Relaxed crystal structures

WS2 (P63/mmc), relaxed in optB86b-vdW:
{"group": "P6_3/mmc", "cell": {"a": 3.169, "c": 12.455}, "sites": [["W", "2c", "1/3", "2/3", 0.25], ["S", "4f", "1/3", "2/3", 0.6234]]}

MoSe2 (P63/mmc), relaxed in optB86b-vdW:
{"group": "P6_3/mmc", "cell": {"a": 3.301, "c": 13.052}, "sites": [["Mo", "2c", "1/3", "2/3", 0.25], ["Se", "4f", "1/3", "2/3", 0.6215]]}

HfS2 (P63/mmc), relaxed in optB86b-vdW:
{"group": "P6_3/mmc", "cell": {"a": 3.515, "c": 12.374}, "sites": [["Hf", "2c", "1/3", "2/3", 0.25], ["S", "4f", "1/3", "2/3", 0.6233]]}

RuB2 (P63/mmc), relaxed in optB86b-vdW:
{"group": "P6_3/mmc", "cell": {"a": 2.913, "c": 7.276}, "sites": [["Ru", "2c", "1/3", "2/3", 0.25], ["B", "4f", "1/3", "2/3", 0.5524]]}

SrSe2 (P63/mmc), relaxed in optB86b-vdW:
{"group": "P6_3/mmc", "cell": {"a": 4.853, "c": 10.3}, "sites": [["Sr", "2c", "1/3", "2/3", 0.25], ["Se", "4f", "1/3", "2/3", 0.6295]]}

BaSe2 (P63/mmc), relaxed in optB86b-vdW:
{"group": "P6_3/mmc", "cell": {"a": 5.18, "c": 10.084}, "sites": [["Ba", "2c", "1/3", "2/3", 0.25], ["Se", "4f", "1/3", "2/3", 0.6288]]}
